Relaxed crystal structures

CuMg2AlSe4 (I-4), relaxed in r2SCAN:
{"group": "I-4", "cell": {"a": 5.765, "c": 11.452}, "sites": [["Cu", "2a", 0, 0, 0], ["Mg", "2b", 0, 0, 0.5], ["Mg", "2c", 0, 0.5, 0.25], ["Al", "2d", 0, 0.5, 0.75], ["Se", "8g", 0.2277, 0.254, 0.8743]]}
